Relaxed surfaces of Fe8C (I4/mmm)

Miller indices refer to the conventional cell with roughly a = 5.7 Å, c = 6.3 Å. A slab's termination, or an adsorbate's site, needn't be the most stable one. Unless it was free, the lattice is the bulk crystal's, which may come from another functional.

A (110) slab (3 C and 24 Fe atoms, net moment 62.4 μB), relaxed in r2SCAN with the first 9 atoms held:
27
Lattice="5.0783 0 0 -1.2736 4.916 0 0 0 24.2427" pbc="T T F"
C 0 0 11.086
Fe 3.54 1.191 11.086
Fe 1.123 1.452 11.086
Fe 2.681 3.464 11.086
Fe 0.265 3.725 11.086
Fe 0 0 13.031
Fe 2.539 0 13.094
Fe -0.637 2.458 13.094
Fe 1.902 2.458 13.157
C 1.902 2.458 6.777
Fe 0.775 1.001 7.106
Fe 3.03 3.915 7.106
Fe 3.398 1.301 7.17
Fe 0.407 3.615 7.17
Fe 1.902 2.458 8.99
Fe 0 0 9.133
Fe 2.539 0 9.075
Fe -0.637 2.458 9.075
Fe 0.778 1.006 15.122
Fe 3.436 1.271 15.108
C 1.902 2.458 15.088
Fe 0.368 3.645 15.108
Fe 3.026 3.91 15.122
Fe 2.539 0 17.045
Fe -0.637 2.458 17.045
Fe 1.902 2.458 17.072
Fe 0 0 17.173

A (101) slab (6 C and 48 Fe atoms, net moment 123.9 μB), relaxed in r2SCAN:
54
Lattice="5.0783 0 0 1.2736 9.417 0 0 0 26.7189" pbc="T T F"
C 1.957 8.947 7.819
Fe 1.785 0.947 8.083
Fe 3.21 3.1 8.141
Fe 4.588 5.368 8.148
Fe 5.979 7.501 8.086
Fe 4.227 0.68 8.233
Fe 0.643 3.142 8.196
Fe 3.513 7.768 8.172
Fe 2.09 5.346 8.257
Fe 2.47 1.839 10.063
Fe 5.536 6.478 10.073
Fe 1.919 8.979 10.134
Fe 4.859 1.945 10.211
Fe 3.813 4.283 10.243
Fe 2.882 6.627 10.24
Fe 4.469 8.927 10.178
Fe 1.284 4.238 10.271
C 1.295 2.568 11.272
C 4.427 7.283 11.268
Fe 3.824 0.845 12.293
Fe 1.281 0.89 12.253
Fe 2.824 3.19 12.293
Fe 1.909 5.568 12.334
Fe 4.445 5.621 12.296
Fe 5.99 7.902 12.26
Fe 5.236 3.32 12.495
Fe 3.323 8.036 12.502
Fe 3.663 4.379 14.224
Fe 1.771 9.079 14.217
Fe 1.912 2.131 14.385
Fe 4.454 2.078 14.423
Fe 0.997 4.509 14.426
Fe 5.076 6.854 14.426
Fe 2.54 6.809 14.466
Fe 4.182 9.214 14.459
C 2.526 5.131 15.447
C 4.473 0.416 15.451
Fe 2.537 3.46 16.448
Fe 0.939 1.072 16.479
Fe 5.086 3.416 16.476
Fe 4.04 5.754 16.508
Fe 5.704 8.189 16.541
Fe 3.363 1.221 16.646
Fe 3.175 8.136 16.585
Fe 1.351 5.859 16.656
Fe 1.731 2.353 18.462
Fe 3.178 4.557 18.523
Fe 4.672 7.019 18.486
Fe 1.581 9.348 18.547
Fe 2.92 0.198 18.633
Fe 4.311 2.331 18.571
Fe 5.689 4.599 18.578
Fe 2.035 6.752 18.636
C 3.137 8.169 18.9

A (001) slab (4 C and 32 Fe atoms, net moment 85.3 μB), relaxed in r2SCAN with the first 18 atoms held:
36
Lattice="5.6795 0 0 0 5.6795 0 0 0 25.3" pbc="T T F"
Fe 2.84 2.84 10.178
Fe 2.84 0 10.46
Fe 0 2.84 10.46
Fe 0 0 10.741
Fe 1.464 1.464 12.014
Fe 4.215 1.464 12.014
C 2.84 2.84 12.014
Fe 1.464 4.215 12.014
Fe 4.215 4.215 12.014
Fe 0 0 13.286
Fe 2.84 0 13.568
Fe 0 2.84 13.568
Fe 2.84 2.84 13.849
C 0 0 15.122
Fe 1.376 1.376 15.122
Fe 4.304 1.376 15.122
Fe 1.376 4.304 15.122
Fe 4.304 4.304 15.122
Fe 0 0 7.001
Fe 2.84 0 7.494
Fe 0 2.84 7.494
Fe 2.84 2.84 7.585
C 0 0 8.851
Fe 1.382 1.382 8.924
Fe 4.297 1.382 8.924
Fe 1.382 4.297 8.924
Fe 4.297 4.297 8.924
Fe 2.84 2.84 16.485
Fe 2.84 0 16.645
Fe 0 2.84 16.645
Fe 0 0 16.956
Fe 1.477 1.477 18.118
Fe 4.202 1.477 18.118
Fe 1.477 4.202 18.118
Fe 4.202 4.202 18.118
C 2.84 2.84 18.529

A (103) slab (6 C and 48 Fe atoms, net moment 126 μB), relaxed in r2SCAN:
54
Lattice="5.6795 0 0 2.8398 9.0685 0 0 0 24.8463" pbc="T T F"
Fe 4.224 4.994 7.247
Fe 7.135 4.994 7.247
Fe 5.68 0.519 7.346
Fe 2.84 0.555 7.315
C 2.84 3.617 7.269
Fe 5.68 6.892 7.715
Fe 1.459 2.477 8.049
Fe 4.22 2.477 8.049
Fe 2.84 6.946 8.077
Fe 5.68 4.287 9.071
Fe 4.292 8.779 9.082
Fe 7.067 8.779 9.082
Fe 2.84 4.3 9.192
C 5.68 7.459 9.466
Fe 5.68 1.517 9.73
Fe 2.84 1.616 10.026
Fe 4.293 6.172 9.97
Fe 7.066 6.172 9.97
Fe 1.383 3.428 10.978
Fe 4.296 3.428 10.978
Fe 2.84 7.992 10.996
Fe 5.68 8.077 11.211
C 5.68 2.136 11.452
Fe 2.84 5.235 11.672
Fe 1.378 0.838 11.917
Fe 4.302 0.838 11.917
Fe 5.68 5.335 11.929
Fe 2.84 2.659 12.918
Fe 4.217 7.156 12.93
Fe 7.142 7.156 12.93
Fe 5.68 2.76 13.174
C 2.84 5.858 13.394
Fe 5.68 8.985 13.635
Fe 5.68 0.002 13.85
Fe 1.456 4.566 13.869
Fe 4.223 4.566 13.869
Fe 5.68 6.379 14.82
Fe 1.453 1.822 14.876
Fe 4.227 1.822 14.876
Fe 2.84 6.477 15.116
C 2.84 0.535 15.38
Fe 5.68 3.694 15.654
Fe 2.84 3.707 15.776
Fe 4.292 8.284 15.764
Fe 7.067 8.284 15.764
Fe 5.68 1.048 16.769
Fe 4.299 5.517 16.797
Fe 7.06 5.517 16.797
Fe 2.84 1.102 17.131
Fe 5.68 7.439 17.532
Fe 2.84 7.475 17.501
Fe 1.384 3 17.599
Fe 4.295 3 17.599
C 5.68 4.377 17.577

A (211) slab (5 C and 40 Fe atoms, net moment 105.9 μB), relaxed in r2SCAN:
45
Lattice="5.0783 0 0 0.6287 8.3967 0 0 0 24.9336" pbc="T T F"
Fe 2.92 5.586 7.072
Fe 4.847 0.807 7.231
Fe 2.29 0.824 7.306
Fe 5.342 5.139 7.371
C 1.898 4.105 7.503
Fe 3.461 3.086 8.168
Fe 0.86 2.79 8.336
Fe 1.288 7.214 8.378
Fe 3.858 7.244 8.425
Fe 4.272 1.084 9.442
Fe 1.91 4.986 9.413
Fe 4.434 5.029 9.534
Fe 1.62 0.806 9.574
C 3.808 8.161 10.143
Fe 2.561 2.891 10.669
Fe 5.115 2.939 10.725
Fe 5.348 7.119 10.695
Fe 2.683 6.869 10.814
Fe 3.164 0.701 11.836
Fe 1.122 5.115 11.766
Fe 0.623 0.733 11.894
Fe 3.531 4.871 11.911
C 5.078 3.842 12.467
Fe 1.548 2.813 13.022
Fe 4.455 6.951 13.04
Fe 1.914 6.983 13.098
Fe 3.956 2.568 13.168
Fe 2.396 0.814 14.12
Fe 4.808 0.564 14.238
Fe 5.042 4.744 14.209
Fe 2.517 4.792 14.264
C 1.899 7.919 14.791
Fe 0.644 2.654 15.399
Fe 3.458 6.877 15.359
Fe 3.169 2.697 15.521
Fe 0.807 6.6 15.491
Fe 1.221 0.439 16.508
Fe 3.79 0.469 16.555
Fe 4.219 4.893 16.598
Fe 1.617 4.597 16.766
C 3.18 3.579 17.43
Fe 4.815 2.544 17.562
Fe 2.788 6.859 17.627
Fe 5.309 6.877 17.703
Fe 2.158 2.097 17.861
